Relaxed structures: I4/mmm TiAl3(001) on P63/mmc Co(10-10)

2 cells of TiAl3(001) on 3 of Co(10-10), with [100] along [0001]; the film is strained by +4.9% and −3.0% in the plane and +0.3% along its normal. The learned potential PET-MAD placed the film on the substrate, for up to three pairs of terminations. DFT then relaxed up to 6 Å on each side of the interface, with the rest of the substrate held and the rest of the film rigid, and the same atoms of each slab alone.

The interface (18 Al, 36 Co and 6 Ti atoms), relaxed in r2SCAN+rVV10:
60
Lattice="0 4.0027 0 -7.3988 0 0 0 0 38.4" pbc="T T F"
Co -6.166 3.002 7.332
Co -3.699 3.002 7.332
Co -1.233 3.002 7.332
Co -4.933 1.001 8.044
Co -2.466 1.001 8.044
Co 0 1.001 8.044
Co -4.933 3.002 9.468
Co -2.466 3.002 9.468
Co 0 3.002 9.468
Co -6.166 1.001 10.18
Co -3.699 1.001 10.18
Co -1.233 1.001 10.18
Co -6.166 3.002 11.604
Co -3.699 3.002 11.604
Co -1.233 3.002 11.604
Co -4.933 1.001 12.316
Co -2.466 1.001 12.316
Co 0 1.001 12.316
Co -7.388 3.001 13.73
Co -4.933 3.001 13.736
Co -2.479 3.001 13.73
Co -6.161 1 14.448
Co -3.706 1 14.448
Co -1.234 1 14.422
Co -1.235 3.001 15.814
Co -6.144 3.001 15.895
Co -3.724 3.001 15.895
Co -2.468 1 16.54
Co -0.001 1 16.54
Co -4.934 1 16.581
Co -2.434 3.001 17.932
Co -0.036 3.001 17.931
Co -4.935 3.001 18.102
Co -1.235 1 18.645
Co -6.199 1 18.653
Co -3.67 1 18.654
Ti -6.874 3.007 20.325
Ti -2.999 3.007 20.325
Al -4.936 1.007 20.679
Al -1.237 1.006 20.942
Al -4.936 3.009 22.598
Al -6.744 1.008 22.731
Al -3.127 1.008 22.732
Al -1.236 3.009 22.697
Ti -4.935 1.009 24.775
Ti -1.235 1.009 24.772
Al -6.775 3.01 24.808
Al -3.094 3.01 24.808
Al -6.786 1.009 26.898
Al -3.087 1.009 26.898
Al -4.934 3.012 26.931
Al -1.235 3.012 26.931
Al -4.933 1.009 28.997
Al -1.233 1.009 28.997
Ti -6.781 3.008 29.067
Ti -3.082 3.008 29.067
Al -6.783 1.011 31.104
Al -3.084 1.011 31.104
Al -4.935 3.014 31.105
Al -1.236 3.014 31.105

The strained slab of I4/mmm TiAl3(001) alone (18 Al and 6 Ti atoms), relaxed in r2SCAN+rVV10:
24
Lattice="0 4.0027 0 -7.3988 0 0 0 0 24" pbc="T T F"
Al -4.936 1.011 6.669
Al -1.236 1.011 6.669
Ti -6.785 3.012 6.761
Ti -3.086 3.012 6.761
Al -6.786 1.011 8.841
Al -3.086 1.011 8.841
Al -4.936 3.013 8.847
Al -1.236 3.013 8.847
Ti -4.936 1.011 11.007
Ti -1.236 1.011 11.007
Al -6.785 3.013 10.975
Al -3.086 3.013 10.975
Al -6.787 1.011 13.11
Al -3.088 1.011 13.11
Al -4.935 3.014 13.143
Al -1.236 3.014 13.143
Al -4.934 1.012 15.209
Al -1.235 1.012 15.209
Ti -6.782 3.011 15.279
Ti -3.083 3.011 15.279
Al -6.784 1.014 17.316
Al -3.085 1.014 17.316
Al -4.936 3.017 17.317
Al -1.237 3.017 17.317

The interface (18 Al, 36 Co and 6 Ti atoms), relaxed in r2SCAN+rVV10:
60
Lattice="0 4.0027 0 -7.3988 0 0 0 0 38.4" pbc="T T F"
Co -6.166 3.002 7.238
Co -3.699 3.002 7.238
Co -1.233 3.002 7.238
Co -4.933 1.001 7.95
Co -2.466 1.001 7.95
Co 0 1.001 7.95
Co -4.933 3.002 9.373
Co -2.466 3.002 9.373
Co 0 3.002 9.373
Co -6.166 1.001 10.085
Co -3.699 1.001 10.085
Co -1.233 1.001 10.085
Co -6.166 3.002 11.509
Co -3.699 3.002 11.509
Co -1.233 3.002 11.509
Co -4.933 1.001 12.221
Co -2.466 1.001 12.221
Co 0 1.001 12.221
Co -2.457 3.002 13.64
Co -0.011 3.002 13.64
Co -4.933 3.002 13.652
Co -6.184 1 14.335
Co -3.682 1 14.334
Co -1.233 1.001 14.371
Co -6.199 3.001 15.778
Co -3.669 3.001 15.777
Co -1.234 3.002 15.81
Co -4.934 1 16.358
Co -2.445 1.001 16.526
Co -0.024 1.001 16.529
Co -4.934 3.002 17.795
Co -7.391 3.004 17.979
Co -2.476 3.004 17.974
Co -6.078 1.001 18.482
Co -3.79 1.001 18.479
Co -1.237 1.007 18.74
Al -4.942 3.018 20.288
Al -1.242 3.017 20.365
Al -6.941 1.016 20.66
Al -2.941 1.016 20.662
Al -4.941 1.016 22.589
Ti -6.772 3.017 22.586
Ti -3.111 3.017 22.586
Al -1.242 1.016 22.754
Al -4.942 3.018 24.724
Al -1.242 3.018 24.741
Al -6.765 1.017 24.757
Al -3.118 1.017 24.757
Ti -4.941 1.017 26.858
Ti -1.242 1.017 26.858
Al -6.792 3.018 26.923
Al -3.092 3.018 26.923
Al -6.793 1.016 29.051
Al -3.094 1.016 29.051
Al -4.944 3.019 29.071
Al -1.244 3.019 29.071
Ti -6.795 3.012 31.103
Ti -3.095 3.012 31.103
Al -4.944 1.011 31.212
Al -1.245 1.011 31.212

The strained slab of I4/mmm TiAl3(001) alone (18 Al and 6 Ti atoms), relaxed in r2SCAN+rVV10:
24
Lattice="0 4.0027 0 -7.3988 0 0 0 0 24" pbc="T T F"
Al -6.797 1.02 6.698
Al -3.098 1.02 6.698
Al -4.948 3.022 6.701
Al -1.248 3.022 6.701
Ti -6.797 3.022 8.695
Ti -3.098 3.022 8.695
Al -4.947 1.02 8.806
Al -1.248 1.02 8.806
Al -4.947 3.022 10.844
Al -1.248 3.022 10.844
Al -6.795 1.02 10.872
Al -3.096 1.02 10.872
Ti -4.945 1.02 12.966
Ti -1.245 1.02 12.966
Al -6.795 3.022 13.031
Al -3.096 3.022 13.031
Al -6.796 1.019 15.158
Al -3.097 1.019 15.158
Al -4.947 3.023 15.179
Al -1.248 3.023 15.179
Ti -6.798 3.016 17.211
Ti -3.099 3.016 17.211
Al -4.947 1.015 17.32
Al -1.248 1.015 17.32
